Relaxed structures: P-3m1 SrMg2N2(0001) on F-43m BP(111)B

3 cells of SrMg2N2(0001) on 4 of BP(111)B, with [01-10] along [10-1]; the film is strained by +2.6% and +2.6% in the plane and −1.3% along its normal. The learned potential PET-MAD placed the film on the substrate, for up to three pairs of terminations. DFT then relaxed up to 6 Å on each side of the interface, with the rest of the substrate held and the rest of the film rigid, and the same atoms of each slab alone.

The interface (36 B, 18 Mg, 18 N, 36 P and 9 Sr atoms), relaxed in r2SCAN+rVV10:
117
Lattice="6.4021 0 0 -3.201 5.5444 0 0 0 56" pbc="T T F"
B 0.001 0.061 7.458
B -1.555 2.751 7.457
B 1.553 2.755 7.457
P 1.666 0.895 7.636
P 4.736 0.891 7.637
P -0.001 3.779 7.633
P 3.2 3.703 7.688
B 1.612 0.921 9.677
B 4.798 0.921 9.677
B 0.004 3.706 9.675
B 3.204 3.699 9.729
P 0.004 1.849 10.321
P 3.204 1.844 10.337
P -1.592 4.624 10.336
P 1.598 4.625 10.337
B 0 1.848 12.294
B 3.201 1.848 12.294
B -1.601 4.62 12.294
B 1.601 4.62 12.294
P 0 0 12.947
P 3.201 0 12.947
P -1.601 2.772 12.947
P 1.601 2.772 12.947
B 0 0 14.908
B 3.201 0 14.908
B -1.6 2.772 14.908
B 1.601 2.772 14.908
P 1.601 0.924 15.561
P 4.802 0.924 15.561
P 0 3.696 15.561
P 3.201 3.696 15.561
B 1.601 0.924 17.521
B 4.802 0.924 17.521
B 0 3.696 17.521
B 3.201 3.696 17.521
P 0 1.848 18.175
P 3.201 1.848 18.175
P -1.601 4.62 18.175
P 1.601 4.62 18.175
B 0 1.848 20.135
B 3.201 1.848 20.135
B -1.601 4.62 20.135
B 1.601 4.62 20.135
P 0 0 20.788
P 3.201 0 20.788
P -1.6 2.772 20.788
P 1.601 2.772 20.788
B 0 0 22.749
B 3.201 0 22.749
B -1.601 2.772 22.749
B 1.601 2.772 22.749
P 1.601 0.924 23.402
P 4.802 0.924 23.402
P 0 3.696 23.402
P 3.201 3.696 23.402
B 1.604 0.921 25.36
B 4.801 0.923 25.373
B -0.002 3.694 25.36
B 3.201 3.699 25.36
P 0.007 1.846 26.017
P 3.199 1.854 26.017
P -1.6 4.619 26.015
P 1.596 4.614 26.018
B -0.022 1.827 27.984
B 3.229 1.837 27.984
B -1.6 4.619 27.964
B 1.595 4.649 27.985
P 1.6 2.771 28.568
P -1.593 2.788 28.665
P -3.19 5.527 28.665
P -0.019 5.542 28.666
B 1.607 2.761 30.489
Mg 2.983 0.369 31.178
Mg -1.168 2.763 31.174
Mg 2.995 5.16 31.174
N 1.619 2.744 31.782
N 4.808 0.911 32.166
N -1.594 4.607 32.178
Sr 0.539 0.905 33.768
Sr 3.747 2.757 33.768
Sr 0.54 4.607 33.764
N 2.674 0.911 35.505
N -0.521 2.756 35.505
N 2.673 4.6 35.505
Mg 4.809 0.907 36.07
Mg 1.608 2.756 36.086
Mg -1.592 4.604 36.069
Mg 2.676 0.908 37.695
Mg -0.525 2.756 37.695
Mg 2.676 4.604 37.695
N 4.809 0.907 38.255
N 1.608 2.755 38.255
N -1.593 4.604 38.255
Sr 0.541 0.907 40.012
Sr 3.742 2.755 40.012
Sr 0.541 4.604 40.012
N 2.677 0.908 41.766
N -0.525 2.756 41.766
N 2.677 4.604 41.766
Mg 4.81 0.907 42.327
Mg 1.609 2.755 42.327
Mg -1.592 4.603 42.327
Mg 2.676 0.908 43.946
Mg -0.525 2.756 43.946
Mg 2.676 4.604 43.946
N 4.812 0.907 44.498
N 1.611 2.755 44.498
N -1.59 4.604 44.498
Sr 0.547 0.911 46.258
Sr 3.748 2.759 46.258
Sr 0.547 4.607 46.258
N 2.675 0.905 48.007
N -0.526 2.753 48.007
N 2.675 4.601 48.007
Mg 4.807 0.905 48.574
Mg 1.606 2.753 48.574
Mg -1.595 4.601 48.574

The strained slab of P-3m1 SrMg2N2(0001) alone (18 Mg, 18 N and 9 Sr atoms), relaxed in r2SCAN+rVV10:
45
Lattice="6.4021 0 0 -3.201 5.5444 0 0 0 30.24" pbc="T T F"
Mg 2.675 0.905 6.557
Mg -0.526 2.753 6.557
Mg 2.675 4.601 6.557
N 4.809 0.905 7.133
N 1.608 2.753 7.133
N -1.593 4.601 7.133
Sr 0.541 0.905 8.869
Sr 3.742 2.753 8.869
Sr 0.541 4.601 8.869
N 2.675 0.904 10.62
N -0.526 2.753 10.62
N 2.675 4.601 10.62
Mg 4.809 0.904 11.182
Mg 1.608 2.753 11.182
Mg -1.593 4.601 11.182
Mg 2.675 0.905 12.804
Mg -0.526 2.753 12.804
Mg 2.675 4.601 12.804
N 4.809 0.904 13.365
N 1.608 2.752 13.365
N -1.593 4.601 13.365
Sr 0.54 0.904 15.122
Sr 3.741 2.753 15.122
Sr 0.54 4.601 15.122
N 2.676 0.905 16.875
N -0.525 2.753 16.875
N 2.676 4.601 16.875
Mg 4.809 0.904 17.436
Mg 1.608 2.752 17.436
Mg -1.593 4.6 17.436
Mg 2.675 0.905 19.056
Mg -0.526 2.753 19.056
Mg 2.675 4.601 19.056
N 4.811 0.904 19.608
N 1.61 2.752 19.608
N -1.591 4.601 19.608
Sr 0.546 0.908 21.368
Sr 3.747 2.756 21.368
Sr 0.546 4.604 21.368
N 2.674 0.902 23.117
N -0.527 2.75 23.117
N 2.674 4.598 23.117
Mg 4.807 0.902 23.683
Mg 1.606 2.75 23.683
Mg -1.595 4.598 23.683
